Relaxed crystal structures

La2PTe (R-3m), relaxed in PBE:
{"group": "R-3m", "cell": {"a": 4.365, "c": 22.341}, "sites": [["P", "3a", 0, 0, 0], ["Te", "3b", 0, 0, 0.5], ["La", "6c", 0, 0, 0.2612]]}

CsBaRu4P4 (P4/mmm), relaxed in PBE:
{"group": "P4/mmm", "cell": {"a": 4.057, "c": 13.152}, "sites": [["Cs", "1a", 0, 0, 0], ["Ba", "1d", 0.5, 0.5, 0.5], ["Ru", "4i", 0, 0.5, 0.2705], ["P", "2h", 0.5, 0.5, 0.1847], ["P", "2g", 0, 0, 0.3565]]}

CsLaRu4P4 (P4/mmm), relaxed in PBE:
{"group": "P4/mmm", "cell": {"a": 4.06, "c": 12.514}, "sites": [["Cs", "1a", 0, 0, 0], ["La", "1d", 0.5, 0.5, 0.5], ["Ru", "4i", 0, 0.5, 0.2853], ["P", "2h", 0.5, 0.5, 0.1933], ["P", "2g", 0, 0, 0.3739]]}

CsReRuP2 (I-4m2), relaxed in PBE:
{"group": "I-4m2", "cell": {"a": 4.085, "c": 14.264}, "sites": [["Cs", "2a", 0, 0, 0], ["Re", "2c", 0, 0.5, 0.25], ["Ru", "2d", 0, 0.5, 0.75], ["P", "4e", 0, 0, 0.3301]]}

BaReRuP2 (I-4m2), relaxed in PBE:
{"group": "I-4m2", "cell": {"a": 4.079, "c": 12.252}, "sites": [["Ba", "2a", 0, 0, 0], ["Re", "2c", 0, 0.5, 0.25], ["Ru", "2d", 0, 0.5, 0.75], ["P", "4e", 0, 0, 0.3457]]}
